Relaxed structures from a DFT study of the aqueous cleavage of the Ti-N bond of Ti(OH)3-NHTi(OH)3 (a cluster model of the oxidised surface of a nitride of Ti) by H2PO4⁻; 3 further explicit waters

They can include metastable forms and fragments. Learned potentials proposed many of the starting structures.

The reactants' complex (15 H, 1 N, 13 O, 1 P and 2 Ti atoms, charge -1, singlet), relaxed in B3LYP-D4 in a continuum of water:
32
pbc="F F F"
O -1.039 -3.085 0.033
Ti -0.387 -1.61 -0.741
O 1.275 -1.189 -0.143
O -0.499 -1.721 -2.525
N -1.53 -0.058 -0.113
Ti -1.051 1.88 -0.694
O -1.067 1.904 -2.37
O -2.249 3.069 0.062
O 0.667 2.108 -0.008
O 0.865 0.232 4.614
P 0.585 0.21 3.146
O 0.873 1.68 2.583
O 1.694 -0.73 2.459
O -0.786 -0.247 2.691
O -1.207 -2.891 2.669
O 2.483 0.713 -1.603
O 0.708 0.405 -3.655
H -1.117 -3.11 1.038
H 1.828 -0.54 -0.661
H 1.528 -0.915 1.493
H -2.514 -0.251 -0.333
H 0.033 1.042 -3.282
H -2.888 3.593 -0.445
H 1.426 1.766 -0.53
H 0.79 1.799 1.588
H -1.428 -0.074 0.924
H -2.096 -3.059 3.016
H -1.078 -1.903 2.733
H 2.008 0.631 -2.466
H 3.428 0.774 -1.806
H 0.787 0.601 -4.6
H -0.042 -1.024 -3.074

The products' complex (15 H, 1 N, 13 O, 1 P and 2 Ti atoms, charge -1, singlet), relaxed in B3LYP-D4 in a continuum of water:
32
pbc="F F F"
O 0.518 2.632 -2.294
Ti 2.128 1.94 -1.814
O 3.63 2.933 -2.251
O 2.139 1.519 -0.171
N 2.133 0.068 -2.802
Ti 0.27 -1.697 0.728
O 0.054 -2.673 -0.832
O 1.918 -0.973 0.745
O 0.04 -2.721 2.181
O -2.552 1.496 1.371
P -1.356 1.177 0.521
O -0.118 1.988 1.118
O -1.483 1.434 -0.964
O -0.97 -0.351 0.728
O -2.164 -2.455 3.638
O -0.709 -0.646 -2.658
O -2.835 0.176 3.697
H -0.273 2.294 -1.788
H 3.633 3.48 -3.053
H 1.152 -0.275 -2.814
H 2.453 0.121 -3.774
H -0.459 -3.497 -0.848
H 2.064 -0.053 0.377
H -0.797 -2.662 2.736
H 0.749 1.83 0.63
H 2.705 -0.64 -2.33
H -2.916 -2.913 3.232
H -2.414 -1.493 3.634
H -1.01 0.067 -2.048
H -0.546 -1.417 -2.076
H -2.709 0.671 2.842
H -2.276 0.64 4.339

An intermediate (15 H, 1 N, 13 O, 1 P and 2 Ti atoms, charge -1, singlet), relaxed in B3LYP-D4 in a continuum of water:
32
pbc="F F F"
O 1.422 -2.846 -1.066
Ti 0.336 -1.82 -2.236
O 1.103 -0.194 -2.803
O 0.003 -2.729 -3.584
N -1.497 -1.389 -1.362
Ti -1.475 0.55 -0.424
O -2.352 1.293 -1.899
O -2.516 0.423 0.864
O -0.496 2.403 -0.072
O 0.933 0.032 2.594
P 1.484 -0.293 1.14
O 2.614 0.642 0.849
O 1.951 -1.803 1.222
O 0.328 -0.253 0.135
O -1.475 -0.805 3.056
O 0.129 2.753 2.52
O 1.816 2.069 -1.376
H 1.708 -3.747 -1.274
H 1.223 -0.037 -3.751
H 1.792 -2.297 0.343
H -2.297 -1.514 -1.987
H -3.281 1.564 -1.862
H -1.589 -1.763 2.952
H 0.375 2.398 -0.571
H -0.269 2.565 0.885
H -1.619 -2.076 -0.609
H 0.02 -0.369 2.804
H -1.93 -0.4 2.272
H -0.671 2.868 3.055
H 0.435 1.842 2.716
H 2.234 1.637 -0.593
H 1.559 1.297 -1.938
